Relaxed crystal structures

Sr3GaO2 (P-6m2), relaxed in r2SCAN:
{"group": "P-6m2", "cell": {"a": 3.629, "c": 11.232}, "sites": [["Sr", "1a", 0, 0, 0], ["Sr", "2h", "1/3", "2/3", 0.2716], ["Ga", "1f", "2/3", "1/3", 0.5], ["O", "2i", "2/3", "1/3", 0.1376]]}

Sr3GaO2 (P21/m), relaxed in r2SCAN:
{"group": "P2_1/m", "cell": {"a": 6.529, "b": 7.401, "c": 11.181, "beta": 103.4}, "sites": [["Sr", "2e", 0.0504, 0.25, 0.2224], ["Sr", "2e", 0.08, 0.75, 0.242], ["Sr", "4f", 0.5652, -0.0015, 0.2261], ["Sr", "2c", 0, 0, 0.5], ["Sr", "2e", 0.4929, 0.25, 0.4952], ["O", "2e", 0.7707, 0.25, 0.3569], ["O", "2e", 0.7775, 0.75, 0.3652], ["O", "4f", 0.2828, 0.0002, 0.3684], ["Ga", "4f", 0.1798, 0.064, -0.0091]]}

Sr3GaO2 (Cmcm), relaxed in r2SCAN:
{"group": "Cmcm", "cell": {"a": 3.769, "b": 33.775, "c": 3.983}, "sites": [["Ga", "4c", 0, 0.0208, 0.25], ["Sr", "4c", 0, 0.4381, 0.25], ["Sr", "4c", 0, 0.14, 0.25], ["Sr", "4c", 0, 0.287, 0.25], ["O", "4c", 0, 0.3607, 0.25], ["O", "4c", 0, 0.2126, 0.25]]}

Sr3GaO2 (Pmmn), relaxed in r2SCAN:
{"group": "Pmmn", "origin": 2, "cell": {"a": 5.11, "b": 3.751, "c": 80.51}, "sites": [["Sr", "2a", 0.25, 0.25, 0.0113], ["Sr", "2a", 0.25, 0.25, -0.0338], ["Sr", "2a", 0.25, 0.25, 0.0563], ["Sr", "2a", 0.25, 0.25, -0.0788], ["Sr", "2a", 0.25, 0.25, 0.1013], ["Sr", "2a", 0.25, 0.25, -0.1238], ["Sr", "2a", 0.25, 0.25, 0.1463], ["Sr", "2a", 0.25, 0.25, -0.1688], ["Sr", "2a", 0.25, 0.25, 0.1914], ["Sr", "2a", 0.25, 0.25, -0.2137], ["Sr", "2a", 0.25, 0.25, 0.2368], ["Sr", "2a", 0.25, 0.25, -0.2578], ["O", "2b", 0.25, 0.75, -0.0113], ["O", "2b", 0.25, 0.75, 0.0338], ["O", "2b", 0.25, 0.75, -0.0563], ["O", "2b", 0.25, 0.75, 0.0788], ["O", "2b", 0.25, 0.75, -0.1013], ["O", "2b", 0.25, 0.75, 0.1238], ["O", "2b", 0.25, 0.75, -0.1464], ["O", "2b", 0.25, 0.75, 0.1688], ["O", "2b", 0.25, 0.75, -0.1915], ["O", "2b", 0.25, 0.75, 0.2136], ["O", "2b", 0.25, 0.75, -0.2368], ["O", "2b", 0.25, 0.75, 0.2583], ["Sr", "2a", 0.25, 0.25, 0.2847], ["Ga", "2a", 0.25, 0.25, -0.2983], ["Ga", "2b", 0.25, 0.75, -0.3201], ["Sr", "2b", 0.25, 0.75, 0.3301], ["Sr", "2b", 0.25, 0.75, -0.3631], ["Ga", "2b", 0.25, 0.75, 0.3741], ["Ga", "2a", 0.25, 0.25, 0.396], ["Sr", "2a", 0.25, 0.25, -0.4071], ["Sr", "2a", 0.25, 0.25, 0.4397], ["Ga", "2a", 0.25, 0.25, -0.4507], ["Ga", "2b", 0.25, 0.75, -0.4727], ["Sr", "2b", 0.25, 0.75, 0.4837]]}

Sr3GaO2 (C2/m), relaxed in r2SCAN:
{"group": "C2/m", "cell": {"a": 11.478, "b": 5.098, "c": 56.275, "beta": 96.37}, "sites": [["Sr", "4i", 0.1556, 0, 0.0104], ["Sr", "4i", 0.4668, 0, 0.0311], ["Sr", "4i", 0.778, 0, 0.0518], ["Sr", "4i", 0.0891, 0, 0.0726], ["Sr", "4i", 0.4003, 0, 0.0933], ["Sr", "4i", 0.7119, 0, 0.1139], ["Sr", "4i", 0.0223, 0, 0.1349], ["Sr", "4i", 0.334, 0, 0.1558], ["Sr", "4i", 0.6447, 0, 0.1753], ["Sr", "4i", 0.955, 0, 0.1982], ["Sr", "4i", 0.271, 0, 0.2183], ["Sr", "4i", 0.5995, 0, 0.2365], ["O", "4i", 0.6555, 0, 0.0103], ["O", "4i", 0.9669, 0, 0.0311], ["O", "4i", 0.2777, 0, 0.0518], ["O", "4i", 0.5894, 0, 0.0726], ["O", "4i", 0.9003, 0, 0.0932], ["O", "4i", 0.212, 0, 0.1144], ["O", "4i", 0.5212, 0, 0.1344], ["O", "4i", 0.8352, 0, 0.1553], ["O", "4i", 0.147, 0, 0.1766], ["O", "4i", 0.4603, 0, 0.199], ["O", "4i", 0.7604, 0, 0.2144], ["O", "4i", 0.0803, 0, 0.2377], ["Ga", "4i", 0.3513, 0, 0.2814], ["Ga", "4i", 0.4464, 0, 0.322], ["Ga", "4i", 0.3637, 0, 0.3623], ["Ga", "4i", 0.504, 0, 0.4012], ["Ga", "4i", 0.4134, 0, 0.4407], ["Ga", "4i", 0.5462, 0, 0.4802], ["Sr", "4i", 0.0181, 0, 0.2757], ["Sr", "4i", 0.757, 0, 0.3208], ["Sr", "4i", 0.0605, 0, 0.3617], ["Sr", "4i", 0.804, 0, 0.401], ["Sr", "4i", 0.1104, 0, 0.4406], ["Sr", "4i", 0.8487, 0, 0.4803]]}

Sr3GaO2 (Pnma), relaxed in r2SCAN:
{"group": "Pnma", "cell": {"a": 9.955, "b": 3.863, "c": 14.393}, "sites": [["Sr", "4c", 0.1001, 0.25, 0.0927], ["Sr", "4c", 0.0298, 0.25, 0.711], ["Sr", "4c", 0.251, 0.25, 0.3881], ["O", "4c", 1.0675, 0.25, 0.897], ["O", "4c", 0.1116, 0.25, 0.2563], ["Ga", "4c", 0.9252, 0.25, 0.4758]]}

Sr3GaO2 (I4mm), relaxed in r2SCAN:
{"group": "I4mm", "cell": {"a": 3.683, "c": 243.337}, "sites": [["Sr", "2a", 0, 0, 0], ["Sr", "2a", 0, 0, 0.5105], ["Sr", "2a", 0, 0, 0.021], ["Sr", "2a", 0, 0, 0.5316], ["Sr", "2a", 0, 0, 0.0422], ["Sr", "2a", 0, 0, 0.5527], ["Sr", "2a", 0, 0, 0.0633], ["Sr", "2a", 0, 0, 0.5739], ["Sr", "2a", 0, 0, 0.0844], ["Sr", "2a", 0, 0, 0.595], ["Sr", "2a", 0, 0, 0.1055], ["Sr", "2a", 0, 0, 0.6161], ["Sr", "2a", 0, 0, 0.1267], ["Sr", "2a", 0, 0, 0.6372], ["Sr", "2a", 0, 0, 0.1478], ["Sr", "2a", 0, 0, 0.6584], ["Sr", "2a", 0, 0, 0.1689], ["Sr", "2a", 0, 0, 0.6795], ["Sr", "2a", 0, 0, 0.19], ["Sr", "2a", 0, 0, 0.7006], ["Sr", "2a", 0, 0, 0.2112], ["Sr", "2a", 0, 0, 0.7217], ["Sr", "2a", 0, 0, 0.2323], ["Sr", "2a", 0, 0, 0.7428], ["Sr", "2a", 0, 0, 0.2534], ["Sr", "2a", 0, 0, 0.7639], ["O", "2a", 0, 0, 0.5005], ["O", "2a", 0, 0, 0.0106], ["O", "2a", 0, 0, 0.5213], ["O", "2a", 0, 0, 0.0318], ["O", "2a", 0, 0, 0.5424], ["O", "2a", 0, 0, 0.0529], ["O", "2a", 0, 0, 0.5635], ["O", "2a", 0, 0, 0.0741], ["O", "2a", 0, 0, 0.5846], ["O", "2a", 0, 0, 0.0952], ["O", "2a", 0, 0, 0.6057], ["O", "2a", 0, 0, 0.1163], ["O", "2a", 0, 0, 0.6269], ["O", "2a", 0, 0, 0.1374], ["O", "2a", 0, 0, 0.648], ["O", "2a", 0, 0, 0.1586], ["O", "2a", 0, 0, 0.6691], ["O", "2a", 0, 0, 0.1797], ["O", "2a", 0, 0, 0.6902], ["O", "2a", 0, 0, 0.2008], ["O", "2a", 0, 0, 0.7114], ["O", "2a", 0, 0, 0.2219], ["O", "2a", 0, 0, 0.7325], ["O", "2a", 0, 0, 0.243], ["O", "2a", 0, 0, 0.7536], ["O", "2a", 0, 0, 0.2642], ["Sr", "2a", 0, 0, 0.2754], ["Sr", "2a", 0, 0, 0.2916], ["Sr", "2a", 0, 0, 0.3085], ["Sr", "2a", 0, 0, 0.3253], ["Sr", "2a", 0, 0, 0.3421], ["Sr", "2a", 0, 0, 0.3589], ["Sr", "2a", 0, 0, 0.3757], ["Sr", "2a", 0, 0, 0.3925], ["Sr", "2a", 0, 0, 0.4093], ["Sr", "2a", 0, 0, 0.4261], ["Sr", "2a", 0, 0, 0.4429], ["Sr", "2a", 0, 0, 0.4597], ["Sr", "2a", 0, 0, 0.4765], ["Ga", "2a", 0, 0, 0.7828], ["Ga", "2a", 0, 0, 0.8002], ["Ga", "2a", 0, 0, 0.8169], ["Ga", "2a", 0, 0, 0.8337], ["Ga", "2a", 0, 0, 0.8505], ["Ga", "2a", 0, 0, 0.8672], ["Ga", "2a", 0, 0, 0.8841], ["Ga", "2a", 0, 0, 0.9009], ["Ga", "2a", 0, 0, 0.9177], ["Ga", "2a", 0, 0, 0.9345], ["Ga", "2a", 0, 0, 0.9512], ["Ga", "2a", 0, 0, 0.9683], ["Ga", "2a", 0, 0, 0.9844]]}

Sr3GaO2 (Pmmn), relaxed in r2SCAN:
{"group": "Pmmn", "origin": 2, "cell": {"a": 3.767, "b": 5.117, "c": 53.641}, "sites": [["Sr", "2a", 0.25, 0.25, 0.0169], ["Sr", "2a", 0.25, 0.25, 0.0844], ["Sr", "2a", 0.25, 0.25, 0.152], ["Sr", "2a", 0.25, 0.25, 0.2203], ["Sr", "2a", 0.25, 0.25, 0.3608], ["Sr", "2a", 0.25, 0.25, 0.5903], ["Sr", "2a", 0.25, 0.25, 0.7488], ["Sr", "2a", 0.25, 0.25, 0.8149], ["Sr", "2a", 0.25, 0.25, 0.882], ["Sr", "2a", 0.25, 0.25, 0.9494], ["Sr", "2b", 0.25, 0.75, 0.4755], ["Sr", "2b", 0.25, 0.75, 0.7047], ["Ga", "2a", 0.25, 0.25, 0.426], ["Ga", "2a", 0.25, 0.25, 0.6562], ["Ga", "2b", 0.25, 0.75, 0.3107], ["Ga", "2b", 0.25, 0.75, 0.541], ["O", "2b", 0.25, 0.75, 0.0169], ["O", "2b", 0.25, 0.75, 0.0844], ["O", "2b", 0.25, 0.75, 0.1521], ["O", "2b", 0.25, 0.75, 0.2201], ["O", "2b", 0.25, 0.75, 0.7492], ["O", "2b", 0.25, 0.75, 0.8149], ["O", "2b", 0.25, 0.75, 0.8821], ["O", "2b", 0.25, 0.75, 0.9495]]}
